Relaxed structures from a DFT study of O at the coincidence interface of Ru(0001) with TiN(001)

They can include metastable forms and reference structures, such as a clean host or a free molecule. Learned potentials proposed many of the starting structures, and made any amorphous part.

A periodic cell (N44ORu95Ti44), relaxed in r2SCAN with the first 38 atoms held:
184
Lattice="-2.7043 9.368 0 -10.8172 0 0 -0.429 -0.5017 21.4518" pbc="T T T"
Ti -2.168 0.465 18.149
N -4.201 0.799 18.135
Ti -6.295 1.341 18.107
N -8.354 1.766 18.148
Ti -3.885 2.95 18.144
N -5.932 3.42 18.097
Ti -7.97 3.885 18.119
Ti -5.561 5.494 18.135
N -7.658 6.037 18.132
Ti -9.691 6.379 18.146
N -5.207 7.596 18.126
Ti -7.274 8.098 18.121
N -9.36 8.602 18.129
N -10.891 -0.011 18.208
Ti -10.409 2.086 18.245
N -1.807 2.53 18.185
N -10.05 4.297 18.181
Ti -12.274 4.745 18.24
N -3.506 5.061 18.154
N -11.797 6.827 18.204
Ti -3.165 7.312 18.187
Ti -11.395 8.887 18.195
Ru -6.598 -0.209 20.249
Ru -7.976 2.171 20.239
Ru -5.228 7.061 20.241
Ru -3.906 0.036 20.282
Ru -2.406 2.287 20.295
Ru -9.383 4.516 20.277
Ru -3.836 4.66 20.254
Ru -7.951 6.779 20.281
Ru -1.024 -0.087 20.388
Ru -5.298 2.245 20.419
Ru -6.622 4.506 20.42
Ru -10.725 6.883 20.445
Ru -9.309 -0.116 20.604
Ru -13.286 6.917 20.571
Ru -10.657 2.24 20.667
Ru -11.979 4.565 20.661
Ru -4.793 1.179 0.99
Ru -2.08 1.18 1.027
Ru -6.155 3.504 1.04
Ru -3.439 3.536 1.041
Ru -7.495 5.839 1.027
Ru -4.793 5.897 1.011
Ru -8.833 8.179 0.998
Ru -6.149 8.235 0.956
Ru -7.468 1.178 1.071
Ru -8.824 3.537 1.126
Ru -3.459 8.208 1.063
Ru -10.212 1.19 1.208
Ru -11.582 3.522 1.207
Ru -10.178 5.883 1.151
Ru -2.114 5.867 1.158
Ru -11.55 8.219 1.192
Ru -6.131 0.401 3.166
Ru -3.436 0.403 3.168
Ru -0.757 0.398 3.235
Ru -7.492 2.745 3.204
Ru -4.784 2.748 3.179
Ru -2.113 2.731 3.212
Ru -8.839 5.096 3.203
Ru -6.133 5.1 3.186
Ru -3.462 5.085 3.195
Ru -10.196 7.435 3.241
Ru -7.482 7.434 3.165
Ru -4.803 7.438 3.195
Ru -8.844 0.418 3.258
Ru -10.193 2.764 3.275
Ru -11.55 5.106 3.272
Ru -12.922 7.44 3.263
Ru -7.507 1.197 5.337
Ru -4.774 1.192 5.286
Ru -6.14 3.54 5.3
Ru -7.495 5.877 5.321
Ru -4.781 5.89 5.348
Ru -8.842 8.216 5.306
Ru -6.133 8.227 5.327
Ru -10.213 1.203 5.395
Ru -2.074 1.194 5.378
Ru -11.567 3.534 5.38
Ru -8.86 3.561 5.39
Ru -3.412 3.552 5.357
Ru -10.193 5.882 5.401
Ru -2.094 5.89 5.381
Ru -11.564 8.234 5.394
Ru -3.447 8.23 5.391
Ru -6.141 0.421 7.353
Ru -7.509 2.752 7.411
Ru -4.745 2.76 7.372
Ru -6.142 5.144 7.399
Ru -7.466 7.418 7.376
Ru -3.428 0.42 7.488
Ru -8.871 0.455 7.547
Ru -2.083 2.733 7.539
Ru -11.553 5.133 7.526
Ru -8.791 5.145 7.483
Ru -3.451 5.094 7.505
Ru -12.912 7.459 7.549
Ru -10.228 7.465 7.503
Ru -0.733 0.409 7.593
Ru -10.2 2.795 7.555
Ru -4.825 7.435 7.552
Ru -6.098 3.518 9.33
Ru -4.847 1.236 9.412
Ru -8.822 8.284 9.394
Ru -7.394 1.228 9.549
Ru -11.529 3.625 9.596
O -8.295 5.534 9.645
Ru -2.081 5.884 9.565
Ru -6.288 8.194 9.611
Ru -10.206 1.354 9.731
Ru -4.962 5.828 9.706
Ru -3.437 8.105 9.695
Ru -11.555 8.341 9.749
Ru -2.102 1.051 9.758
Ru -8.704 3.493 9.751
Ru -3.459 3.464 9.759
Ru -10.309 6.056 9.807
Ti -7.566 5.988 11.36
N -7.236 8.065 11.715
Ti -4.156 0.788 11.794
N -6.341 1.257 11.805
Ti -8.448 1.707 11.843
N -3.812 3.025 11.843
Ti -5.879 3.339 11.772
N -8.06 3.804 11.816
N -5.545 5.563 11.778
Ti -5.145 7.639 11.847
Ti -9.454 8.531 11.815
Ti -10.86 -0.005 11.889
N -2.113 0.497 11.87
N -10.478 2.066 11.87
Ti -1.755 2.599 11.873
Ti -10.151 4.24 11.926
N -12.188 4.663 11.915
Ti -3.434 5.141 11.854
N -9.755 6.334 11.851
Ti -11.863 6.758 11.881
N -3.113 7.288 11.858
N -11.48 8.861 11.873
N -4.218 0.845 13.899
Ti -6.305 1.281 13.913
N -8.391 1.699 13.941
Ti -3.839 2.986 13.931
N -5.935 3.404 13.89
Ti -8.006 3.87 13.899
Ti -5.586 5.522 13.901
N -7.645 5.96 13.873
Ti -9.711 6.37 13.92
N -5.196 7.666 13.931
Ti -7.291 8.045 13.892
N -9.367 8.504 13.91
N -10.85 -0.004 13.97
Ti -2.132 0.452 13.956
Ti -10.478 2.1 13.98
N -1.75 2.557 13.971
N -10.107 4.247 13.973
Ti -12.202 4.691 13.996
N -3.476 5.116 13.95
N -11.829 6.802 13.968
Ti -3.111 7.259 13.978
Ti -11.468 8.897 13.97
Ti -4.211 0.822 16.013
N -6.298 1.286 16.027
Ti -8.389 1.717 16.049
N -3.845 2.974 16.043
Ti -5.933 3.412 16
N -8.016 3.85 16.027
N -5.57 5.536 16.024
Ti -7.644 5.994 16.03
Ti -5.197 7.638 16.033
N -7.284 8.089 16.016
Ti -9.368 8.548 16.021
Ti -10.846 0.016 16.074
N -2.122 0.426 16.059
N -10.48 2.134 16.104
Ti -1.747 2.581 16.092
Ti -10.106 4.248 16.079
N -12.194 4.684 16.113
Ti -3.48 5.107 16.056
N -9.736 6.397 16.051
Ti -11.828 6.8 16.076
N -3.1 7.238 16.086
N -11.464 8.949 16.084

A periodic cell (N44ORu95Ti44), relaxed in r2SCAN with the first 38 atoms held:
184
Lattice="-2.7043 9.368 0 -10.8172 0 0 -0.429 -0.5017 21.4518" pbc="T T T"
Ti -2.168 0.465 18.149
N -4.201 0.799 18.135
Ti -6.295 1.341 18.107
N -8.354 1.766 18.148
Ti -3.885 2.95 18.144
N -5.932 3.42 18.097
Ti -7.97 3.885 18.119
Ti -5.561 5.494 18.135
N -7.658 6.037 18.132
Ti -9.691 6.379 18.146
N -5.207 7.596 18.126
Ti -7.274 8.098 18.121
N -9.36 8.602 18.129
N -10.891 -0.011 18.208
Ti -10.409 2.086 18.245
N -1.807 2.53 18.185
N -10.05 4.297 18.181
Ti -12.274 4.745 18.24
N -3.506 5.061 18.154
N -11.797 6.827 18.204
Ti -3.165 7.312 18.187
Ti -11.395 8.887 18.195
Ru -6.598 -0.209 20.249
Ru -7.976 2.171 20.239
Ru -5.228 7.061 20.241
Ru -3.906 0.036 20.282
Ru -2.406 2.287 20.295
Ru -9.383 4.516 20.277
Ru -3.836 4.66 20.254
Ru -7.951 6.779 20.281
Ru -1.024 -0.087 20.388
Ru -5.298 2.245 20.419
Ru -6.622 4.506 20.42
Ru -10.725 6.883 20.445
Ru -9.309 -0.116 20.604
Ru -13.286 6.917 20.571
Ru -10.657 2.24 20.667
Ru -11.979 4.565 20.661
Ru -4.792 1.166 0.985
Ru -2.082 1.168 1.028
Ru -3.439 3.519 1.04
Ru -7.499 5.824 1.012
Ru -4.793 5.88 1.011
Ru -8.834 8.167 1.003
Ru -6.15 8.222 0.957
Ru -7.464 1.159 1.068
Ru -8.821 3.522 1.123
Ru -6.153 3.494 1.054
Ru -3.459 8.195 1.062
Ru -10.216 1.175 1.207
Ru -11.587 3.506 1.202
Ru -10.174 5.864 1.153
Ru -2.124 5.851 1.153
Ru -11.553 8.206 1.187
Ru -6.13 0.377 3.184
Ru -3.438 0.377 3.172
Ru -0.76 0.368 3.233
Ru -7.486 2.716 3.188
Ru -4.784 2.72 3.184
Ru -2.115 2.703 3.214
Ru -8.843 5.065 3.216
Ru -6.129 5.066 3.183
Ru -3.461 5.055 3.215
Ru -10.194 7.414 3.22
Ru -7.482 7.412 3.163
Ru -4.804 7.407 3.175
Ru -8.843 0.393 3.254
Ru -10.197 2.733 3.268
Ru -11.559 5.078 3.26
Ru -12.923 7.408 3.258
Ru -7.504 1.166 5.348
Ru -4.773 1.167 5.312
Ru -6.138 3.489 5.32
Ru -7.488 5.826 5.293
Ru -8.853 8.179 5.299
Ru -6.118 8.199 5.316
Ru -10.214 1.151 5.389
Ru -2.072 1.158 5.385
Ru -11.568 3.5 5.369
Ru -8.842 3.488 5.361
Ru -3.425 3.501 5.379
Ru -2.103 5.846 5.38
Ru -10.209 5.85 5.37
Ru -4.781 5.853 5.354
Ru -11.569 8.193 5.38
Ru -3.44 8.181 5.385
Ru -7.479 7.402 7.325
Ru -6.147 0.37 7.368
Ru -7.457 2.731 7.446
Ru -4.8 2.719 7.434
Ru -8.872 5.035 7.425
Ru -6.126 5.024 7.394
Ru -8.86 0.403 7.548
Ru -3.408 0.371 7.482
Ru -10.193 2.738 7.522
Ru -2.073 2.697 7.547
Ru -3.47 5.032 7.539
Ru -11.538 5.078 7.507
Ru -10.235 7.412 7.469
Ru -4.799 7.389 7.534
Ru -0.728 0.334 7.589
Ru -12.901 7.397 7.574
Ru -7.531 5.886 9.323
Ru -4.818 1.077 9.431
Ru -8.814 8.15 9.389
Ru -7.416 1.178 9.55
Ru -11.436 3.576 9.567
Ru -1.98 5.813 9.605
Ru -6.273 8.173 9.585
Ru -10.141 1.287 9.688
Ru -8.757 3.57 9.677
Ru -4.983 5.773 9.705
Ru -3.422 7.989 9.736
Ru -11.523 8.299 9.74
Ru -2.069 1.017 9.762
Ru -3.441 3.349 9.753
Ru -10.163 5.906 9.797
O -5.437 3.768 9.927
N -6.327 1.332 11.735
Ti -6.01 3.376 11.665
Ti -4.129 0.848 11.829
Ti -8.442 1.732 11.837
Ti -1.727 2.631 11.848
N -8.048 3.835 11.78
N -5.522 5.625 11.837
Ti -7.692 6.086 11.771
Ti -5.147 7.669 11.845
N -7.239 8.149 11.806
Ti -9.429 8.619 11.782
Ti -10.861 0.019 11.864
N -2.102 0.529 11.875
N -10.469 2.091 11.863
N -3.79 3.048 11.864
Ti -10.138 4.236 11.875
N -12.214 4.717 11.9
Ti -3.441 5.15 11.9
N -9.772 6.362 11.858
Ti -11.834 6.785 11.897
N -3.116 7.31 11.859
N -11.473 8.887 11.863
N -4.214 0.881 13.912
Ti -6.304 1.32 13.908
N -8.391 1.718 13.936
Ti -3.844 3.004 13.927
N -5.942 3.429 13.854
Ti -8.022 3.878 13.914
Ti -5.575 5.534 13.911
N -7.654 5.984 13.901
Ti -9.738 6.403 13.936
N -5.193 7.693 13.939
Ti -7.284 8.109 13.924
N -9.368 8.54 13.906
N -10.842 0.02 13.963
Ti -2.113 0.481 13.96
Ti -10.478 2.116 13.976
N -1.745 2.582 13.966
N -10.109 4.272 13.966
Ti -12.194 4.703 13.989
N -3.472 5.138 13.958
N -11.832 6.827 13.97
Ti -3.108 7.29 13.98
Ti -11.46 8.927 13.961
Ti -4.209 0.839 16.012
N -6.299 1.303 16.023
Ti -8.388 1.728 16.047
N -3.844 2.986 16.043
Ti -5.932 3.419 16
N -8.017 3.856 16.029
Ti -3.482 5.113 16.049
N -5.566 5.545 16.032
Ti -7.648 6.007 16.011
Ti -5.192 7.651 16.043
N -7.284 8.108 16.032
Ti -9.37 8.574 16.031
Ti -10.843 0.027 16.076
N -2.119 0.437 16.061
N -10.48 2.146 16.101
Ti -1.744 2.594 16.095
Ti -10.111 4.249 16.086
N -12.193 4.695 16.111
N -9.74 6.408 16.054
Ti -11.826 6.812 16.076
N -3.098 7.251 16.087
N -11.464 8.961 16.081

A periodic cell (N44ORu95Ti44), relaxed in r2SCAN with the first 38 atoms held:
184
Lattice="-2.7043 9.368 0 -10.8172 0 0 -0.429 -0.5017 21.4518" pbc="T T T"
Ti -2.168 0.465 18.149
N -4.201 0.799 18.135
Ti -6.295 1.341 18.107
N -8.354 1.766 18.148
Ti -3.885 2.95 18.144
N -5.932 3.42 18.097
Ti -7.97 3.885 18.119
Ti -5.561 5.494 18.135
N -7.658 6.037 18.132
Ti -9.691 6.379 18.146
N -5.207 7.596 18.126
Ti -7.274 8.098 18.121
N -9.36 8.602 18.129
N -10.891 -0.011 18.208
Ti -10.409 2.086 18.245
N -1.807 2.53 18.185
N -10.05 4.297 18.181
Ti -12.274 4.745 18.24
N -3.506 5.061 18.154
N -11.797 6.827 18.204
Ti -3.165 7.312 18.187
Ti -11.395 8.887 18.195
Ru -6.598 -0.209 20.249
Ru -7.976 2.171 20.239
Ru -5.228 7.061 20.241
Ru -3.906 0.036 20.282
Ru -2.406 2.287 20.295
Ru -9.383 4.516 20.277
Ru -3.836 4.66 20.254
Ru -7.951 6.779 20.281
Ru -1.024 -0.087 20.388
Ru -5.298 2.245 20.419
Ru -6.622 4.506 20.42
Ru -10.725 6.883 20.445
Ru -9.309 -0.116 20.604
Ru -13.286 6.917 20.571
Ru -10.657 2.24 20.667
Ru -11.979 4.565 20.661
Ru -4.78 1.172 0.997
Ru -2.066 1.17 1.022
Ru -6.143 3.492 1.042
Ru -3.424 3.52 1.027
Ru -7.486 5.828 1.017
Ru -4.781 5.882 1.011
Ru -8.821 8.165 0.994
Ru -6.138 8.221 0.951
Ru -7.454 1.16 1.069
Ru -8.807 3.518 1.122
Ru -10.163 5.866 1.147
Ru -3.448 8.196 1.058
Ru -10.2 1.175 1.206
Ru -11.576 3.506 1.204
Ru -2.102 5.855 1.154
Ru -11.537 8.207 1.187
Ru -6.106 0.374 3.162
Ru -3.413 0.379 3.16
Ru -0.732 0.369 3.225
Ru -7.464 2.715 3.199
Ru -4.756 2.717 3.183
Ru -2.088 2.701 3.229
Ru -8.817 5.067 3.199
Ru -6.106 5.07 3.175
Ru -3.436 5.055 3.187
Ru -10.169 7.415 3.223
Ru -7.458 7.412 3.172
Ru -4.775 7.409 3.174
Ru -8.815 0.39 3.259
Ru -10.171 2.733 3.265
Ru -11.529 5.075 3.262
Ru -12.894 7.41 3.256
Ru -7.453 1.148 5.349
Ru -4.742 1.154 5.311
Ru -6.099 3.482 5.294
Ru -7.464 5.835 5.285
Ru -4.725 5.865 5.332
Ru -8.817 8.188 5.306
Ru -6.082 8.202 5.311
Ru -10.17 1.154 5.389
Ru -2.033 1.152 5.39
Ru -11.527 3.498 5.373
Ru -8.81 3.498 5.361
Ru -3.394 3.51 5.358
Ru -2.053 5.844 5.375
Ru -10.169 5.853 5.368
Ru -11.522 8.186 5.393
Ru -3.394 8.189 5.376
Ru -6.065 5.072 7.327
Ru -7.444 7.401 7.332
Ru -6.067 0.383 7.407
Ru -3.404 0.398 7.434
Ru -7.459 2.691 7.429
Ru -4.71 2.673 7.42
Ru -8.822 5.052 7.436
Ru -10.126 2.731 7.514
Ru -2.055 2.691 7.533
Ru -11.481 5.059 7.518
Ru -3.402 5.057 7.506
Ru -10.177 7.41 7.513
Ru -4.724 7.395 7.514
Ru -8.793 0.398 7.554
Ru -0.648 0.351 7.58
Ru -12.846 7.373 7.584
Ru -6.071 3.545 9.324
Ru -7.397 5.847 9.334
Ru -8.757 8.156 9.429
Ru -6.16 8.126 9.486
Ru -7.259 1.213 9.628
Ru -11.42 3.502 9.557
Ru -1.985 5.724 9.623
Ru -1.951 1.072 9.738
Ru -10.016 1.281 9.668
Ru -3.415 3.443 9.701
Ru -4.858 5.805 9.708
Ru -10.084 5.912 9.743
Ru -3.318 8 9.748
Ru -11.436 8.297 9.746
Ru -8.677 3.553 9.771
O -3.975 0.664 9.891
Ti -5.92 3.401 11.746
Ti -7.772 6.051 11.746
Ti -4.245 0.871 11.772
N -6.353 1.303 11.766
N -3.853 3.028 11.808
N -8.103 3.826 11.833
N -5.541 5.604 11.812
N -7.332 8.133 11.841
Ti -9.445 8.604 11.828
Ti -10.899 0.058 11.858
N -2.132 0.513 11.872
Ti -8.457 1.723 11.861
N -10.502 2.107 11.889
Ti -1.78 2.631 11.877
Ti -10.193 4.228 11.885
N -12.244 4.729 11.879
Ti -3.469 5.152 11.864
N -9.807 6.352 11.852
Ti -11.869 6.803 11.884
N -3.15 7.34 11.868
Ti -5.193 7.679 11.853
N -11.497 8.895 11.873
N -4.241 0.879 13.902
Ti -6.332 1.319 13.938
N -8.413 1.72 13.948
Ti -3.866 3.006 13.939
N -5.958 3.433 13.891
Ti -8.038 3.871 13.908
Ti -5.594 5.544 13.901
N -7.674 5.983 13.898
N -5.222 7.696 13.932
Ti -7.309 8.112 13.92
N -9.4 8.535 13.929
N -10.871 0.024 13.964
Ti -2.148 0.475 13.956
Ti -10.496 2.124 13.986
N -1.775 2.585 13.969
N -10.136 4.27 13.969
Ti -12.227 4.72 13.986
N -3.496 5.141 13.95
Ti -9.764 6.389 13.951
N -11.856 6.83 13.963
Ti -3.131 7.297 13.971
Ti -11.493 8.926 13.964
Ti -4.221 0.841 16.004
N -6.309 1.301 16.034
N -3.854 2.987 16.047
Ti -5.939 3.427 16.008
N -8.03 3.859 16.03
N -5.577 5.547 16.03
Ti -7.659 6.008 16.022
Ti -5.205 7.65 16.038
N -7.297 8.107 16.037
Ti -9.38 8.562 16.035
Ti -10.86 0.033 16.081
N -2.131 0.437 16.063
Ti -8.397 1.725 16.051
N -10.492 2.147 16.108
Ti -1.76 2.59 16.085
Ti -10.128 4.253 16.091
N -12.206 4.697 16.107
Ti -3.489 5.114 16.054
N -9.751 6.407 16.058
Ti -11.84 6.818 16.074
N -3.111 7.252 16.084
N -11.477 8.961 16.084

A periodic cell (N44ORu95Ti44), relaxed in r2SCAN with the first 38 atoms held:
184
Lattice="-2.7043 9.368 0 -10.8172 0 0 -0.429 -0.5017 21.4518" pbc="T T T"
Ti -2.168 0.465 18.149
N -4.201 0.799 18.135
Ti -6.295 1.341 18.107
N -8.354 1.766 18.148
Ti -3.885 2.95 18.144
N -5.932 3.42 18.097
Ti -7.97 3.885 18.119
Ti -5.561 5.494 18.135
N -7.658 6.037 18.132
Ti -9.691 6.379 18.146
N -5.207 7.596 18.126
Ti -7.274 8.098 18.121
N -9.36 8.602 18.129
N -10.891 -0.011 18.208
Ti -10.409 2.086 18.245
N -1.807 2.53 18.185
N -10.05 4.297 18.181
Ti -12.274 4.745 18.24
N -3.506 5.061 18.154
N -11.797 6.827 18.204
Ti -3.165 7.312 18.187
Ti -11.395 8.887 18.195
Ru -6.598 -0.209 20.249
Ru -7.976 2.171 20.239
Ru -5.228 7.061 20.241
Ru -3.906 0.036 20.282
Ru -2.406 2.287 20.295
Ru -9.383 4.516 20.277
Ru -3.836 4.66 20.254
Ru -7.951 6.779 20.281
Ru -1.024 -0.087 20.388
Ru -5.298 2.245 20.419
Ru -6.622 4.506 20.42
Ru -10.725 6.883 20.445
Ru -9.309 -0.116 20.604
Ru -13.286 6.917 20.571
Ru -10.657 2.24 20.667
Ru -11.979 4.565 20.661
Ru -4.798 1.176 0.986
Ru -2.092 1.174 1.026
Ru -6.166 3.502 1.039
Ru -3.45 3.529 1.04
Ru -7.506 5.834 1.008
Ru -4.804 5.891 1.014
Ru -8.843 8.176 1.012
Ru -6.161 8.231 0.953
Ru -7.472 1.171 1.063
Ru -8.834 3.536 1.126
Ru -10.183 5.876 1.149
Ru -2.128 5.861 1.148
Ru -3.468 8.206 1.059
Ru -10.223 1.182 1.205
Ru -11.597 3.513 1.198
Ru -11.563 8.218 1.186
Ru -6.144 0.393 3.161
Ru -3.457 0.398 3.188
Ru -0.777 0.392 3.234
Ru -7.506 2.737 3.187
Ru -4.802 2.737 3.176
Ru -2.132 2.722 3.21
Ru -8.859 5.085 3.214
Ru -6.147 5.09 3.182
Ru -3.482 5.076 3.19
Ru -10.208 7.432 3.211
Ru -7.499 7.431 3.167
Ru -4.824 7.431 3.168
Ru -8.865 0.407 3.265
Ru -10.217 2.751 3.26
Ru -11.572 5.094 3.253
Ru -12.943 7.432 3.252
Ru -7.513 1.181 5.325
Ru -4.803 1.178 5.304
Ru -6.156 3.522 5.29
Ru -7.518 5.871 5.293
Ru -4.79 5.897 5.343
Ru -8.87 8.202 5.31
Ru -6.156 8.215 5.328
Ru -10.244 1.181 5.386
Ru -2.11 1.179 5.388
Ru -11.591 3.52 5.367
Ru -8.881 3.526 5.353
Ru -3.44 3.535 5.356
Ru -10.234 5.885 5.37
Ru -2.123 5.871 5.361
Ru -11.584 8.213 5.38
Ru -3.475 8.22 5.38
Ru -6.128 5.099 7.349
Ru -6.147 0.382 7.359
Ru -7.545 2.74 7.381
Ru -4.786 2.756 7.41
Ru -8.913 5.083 7.427
Ru -7.555 7.455 7.399
Ru -8.878 0.429 7.513
Ru -3.478 0.387 7.541
Ru -2.113 2.719 7.54
Ru -10.226 2.771 7.519
Ru -11.576 5.098 7.502
Ru -3.47 5.08 7.509
Ru -12.941 7.439 7.539
Ru -10.21 7.448 7.456
Ru -4.838 7.433 7.529
Ru -0.767 0.388 7.596
Ru -6.199 3.546 9.337
Ru -7.5 5.837 9.328
Ru -4.871 1.237 9.475
Ru -7.435 1.258 9.494
Ru -11.502 3.611 9.576
Ru -2.057 5.875 9.551
Ru -11.604 8.198 9.642
Ru -10.239 1.319 9.73
Ru -3.508 3.453 9.729
Ru -8.755 3.564 9.726
Ru -4.916 5.825 9.733
Ru -10.208 5.858 9.71
Ru -3.414 8.109 9.683
Ru -6.486 8.186 9.668
Ru -2.131 1.012 9.773
O -9.641 8.695 9.92
Ti -4.145 0.793 11.836
N -6.268 1.283 11.8
N -3.784 3.05 11.845
Ti -5.826 3.348 11.759
N -8.063 3.797 11.814
N -5.486 5.576 11.816
Ti -7.674 6.023 11.751
N -9.738 6.371 11.811
Ti -5.132 7.659 11.828
N -7.244 8.102 11.774
Ti -9.372 8.545 11.774
Ti -10.83 -0.006 11.893
N -2.094 0.503 11.874
Ti -8.419 1.685 11.855
N -10.452 2.061 11.862
Ti -1.737 2.608 11.851
Ti -10.138 4.24 11.873
N -12.178 4.691 11.936
Ti -3.4 5.165 11.855
Ti -11.803 6.775 11.91
N -3.088 7.304 11.868
N -11.464 8.889 11.908
N -4.196 0.862 13.922
Ti -6.286 1.29 13.92
N -8.373 1.703 13.94
Ti -3.818 2.999 13.942
N -5.92 3.415 13.888
Ti -7.999 3.85 13.891
Ti -5.551 5.524 13.898
N -7.635 5.962 13.893
Ti -9.716 6.377 13.949
N -5.179 7.675 13.931
Ti -7.262 8.081 13.935
N -9.353 8.515 13.919
N -10.831 0.007 13.975
Ti -2.108 0.46 13.953
Ti -10.468 2.113 13.974
N -1.733 2.566 13.966
N -10.094 4.256 13.968
Ti -12.185 4.693 13.993
N -3.454 5.127 13.956
N -11.814 6.814 13.975
Ti -3.099 7.275 13.983
Ti -11.447 8.907 13.984
Ti -4.203 0.83 16.017
N -6.291 1.292 16.031
Ti -8.382 1.721 16.049
N -3.837 2.981 16.046
Ti -5.922 3.414 16.008
N -8.011 3.849 16.027
N -5.557 5.539 16.028
Ti -7.644 5.996 16.014
Ti -5.189 7.643 16.039
N -7.276 8.096 16.034
Ti -9.362 8.556 16.022
Ti -10.837 0.018 16.081
N -2.112 0.43 16.061
N -10.473 2.139 16.102
Ti -1.739 2.584 16.095
Ti -10.104 4.245 16.09
N -12.185 4.686 16.114
Ti -3.471 5.114 16.066
N -9.732 6.398 16.059
Ti -11.817 6.806 16.073
N -3.093 7.242 16.092
N -11.458 8.955 16.096

A periodic cell (N44ORu96Ti44), relaxed in r2SCAN with the first 38 atoms held:
185
Lattice="-2.7043 9.368 0 -10.8172 0 0 -0.429 -0.5017 21.4518" pbc="T T T"
Ti -2.168 0.465 18.149
N -4.201 0.799 18.135
Ti -6.295 1.341 18.107
N -8.354 1.766 18.148
Ti -3.885 2.95 18.144
N -5.932 3.42 18.097
Ti -7.97 3.885 18.119
Ti -5.561 5.494 18.135
N -7.658 6.037 18.132
Ti -9.691 6.379 18.146
N -5.207 7.596 18.126
Ti -7.274 8.098 18.121
N -9.36 8.602 18.129
N -10.891 -0.011 18.208
Ti -10.409 2.086 18.245
N -1.807 2.53 18.185
N -10.05 4.297 18.181
Ti -12.274 4.745 18.24
N -3.506 5.061 18.154
N -11.797 6.827 18.204
Ti -3.165 7.312 18.187
Ti -11.395 8.887 18.195
Ru -6.598 -0.209 20.249
Ru -7.976 2.171 20.239
Ru -5.228 7.061 20.241
Ru -3.906 0.036 20.282
Ru -2.406 2.287 20.295
Ru -9.383 4.516 20.277
Ru -3.836 4.66 20.254
Ru -7.951 6.779 20.281
Ru -1.024 -0.087 20.388
Ru -5.298 2.245 20.419
Ru -6.622 4.506 20.42
Ru -10.725 6.883 20.445
Ru -9.309 -0.116 20.604
Ru -13.286 6.917 20.571
Ru -10.657 2.24 20.667
Ru -11.979 4.565 20.661
Ru -6.15 8.223 0.944
Ru -4.794 1.168 0.972
Ru -2.081 1.168 1.012
Ru -6.158 3.492 1.03
Ru -3.44 3.523 1.026
Ru -7.498 5.827 1.012
Ru -4.795 5.886 0.998
Ru -8.833 8.167 0.99
Ru -3.461 8.197 1.048
Ru -7.464 1.163 1.054
Ru -8.818 3.524 1.109
Ru -10.175 5.871 1.136
Ru -2.118 5.855 1.141
Ru -10.216 1.177 1.192
Ru -11.587 3.51 1.19
Ru -11.552 8.208 1.177
Ru -6.13 0.376 3.145
Ru -3.439 0.378 3.149
Ru -7.478 7.413 3.143
Ru -8.845 0.395 3.232
Ru -0.752 0.371 3.208
Ru -10.198 2.736 3.243
Ru -7.489 2.719 3.17
Ru -4.785 2.721 3.159
Ru -2.116 2.708 3.185
Ru -11.558 5.086 3.242
Ru -8.842 5.073 3.182
Ru -6.128 5.077 3.161
Ru -3.463 5.07 3.167
Ru -12.923 7.416 3.233
Ru -10.194 7.42 3.204
Ru -4.802 7.417 3.158
Ru -2.077 1.136 5.323
Ru -7.498 1.156 5.302
Ru -4.775 1.154 5.261
Ru -11.566 3.505 5.334
Ru -8.85 3.51 5.321
Ru -6.137 3.497 5.261
Ru -3.437 3.53 5.301
Ru -7.497 5.836 5.274
Ru -10.203 5.861 5.338
Ru -4.765 5.875 5.321
Ru -8.843 8.184 5.272
Ru -6.118 8.198 5.296
Ru -10.215 1.158 5.376
Ru -2.093 5.859 5.366
Ru -11.569 8.197 5.363
Ru -3.44 8.19 5.366
Ru -6.135 0.365 7.339
Ru -4.751 2.714 7.348
Ru -6.108 5.071 7.333
Ru -7.476 7.393 7.323
Ru -7.505 2.704 7.375
Ru -2.13 2.681 7.371
Ru -8.86 5.063 7.402
Ru -8.861 0.411 7.525
Ru -3.417 0.377 7.458
Ru -10.182 2.739 7.465
Ru -11.545 5.086 7.478
Ru -3.445 5.052 7.484
Ru -10.221 7.431 7.466
Ru -4.789 7.408 7.523
Ru -0.739 0.35 7.57
Ru -12.907 7.413 7.551
Ru -6.106 3.509 9.3
Ru -7.461 5.846 9.335
Ru -4.815 1.162 9.398
Ru -11.836 3.318 9.426
Ru -8.784 8.198 9.382
Ru -7.386 1.194 9.522
Ru -8.57 3.429 9.609
Ru -2.028 5.809 9.562
Ru -6.272 8.154 9.577
Ru -10.186 1.283 9.657
Ru -4.9 5.794 9.701
Ru -10.174 6.12 9.658
Ru -3.39 8.037 9.725
Ru -11.531 8.295 9.738
Ru -2.078 0.989 9.846
Ru -3.492 3.415 9.843
O -10.285 4.227 10.148
Ti -4.164 0.811 11.81
N -6.338 1.295 11.822
Ti -5.898 3.411 11.784
N -5.501 5.589 11.827
Ti -7.729 6.037 11.772
Ti -5.147 7.646 11.849
N -7.242 8.136 11.81
Ti -9.439 8.595 11.813
Ti -10.835 0.038 11.869
N -2.107 0.52 11.896
Ti -8.437 1.75 11.878
N -10.47 2.126 11.915
Ti -1.741 2.638 11.92
N -3.815 3.051 11.879
N -8.055 3.826 11.855
Ti -3.413 5.163 11.855
N -9.769 6.372 11.886
Ti -11.821 6.758 11.905
N -3.111 7.332 11.874
N -11.473 8.889 11.875
N -12.175 4.706 12.022
Ti -10.14 4.23 12.054
N -4.215 0.873 13.92
Ti -6.304 1.306 13.931
Ti -3.849 2.998 13.938
N -5.934 3.427 13.905
Ti -5.558 5.541 13.922
N -7.647 5.981 13.91
N -5.192 7.687 13.941
Ti -7.286 8.093 13.929
N -9.371 8.532 13.926
N -10.844 0.018 13.974
Ti -2.124 0.463 13.955
N -8.39 1.717 13.96
Ti -10.478 2.096 14.021
N -1.749 2.576 14.006
Ti -7.993 3.873 13.958
Ti -12.228 4.73 14.045
N -3.472 5.141 13.969
Ti -9.737 6.41 13.99
N -11.832 6.83 13.986
Ti -3.102 7.298 13.982
Ti -11.464 8.919 13.976
N -10.111 4.266 14.062
Ti -4.21 0.83 16.03
N -6.295 1.297 16.038
Ti -5.929 3.421 16.014
N -5.564 5.545 16.039
Ti -7.645 6.011 16.025
Ti -5.192 7.648 16.048
N -7.283 8.106 16.037
Ti -9.369 8.567 16.041
Ti -10.846 0.026 16.09
N -2.121 0.434 16.064
Ti -8.387 1.721 16.062
N -10.482 2.139 16.13
Ti -1.747 2.589 16.109
N -3.844 2.985 16.051
N -8.012 3.854 16.055
Ti -10.114 4.247 16.096
N -12.197 4.693 16.144
Ti -3.481 5.121 16.08
N -9.739 6.415 16.08
Ti -11.83 6.82 16.093
N -3.101 7.251 16.094
N -11.464 8.96 16.093
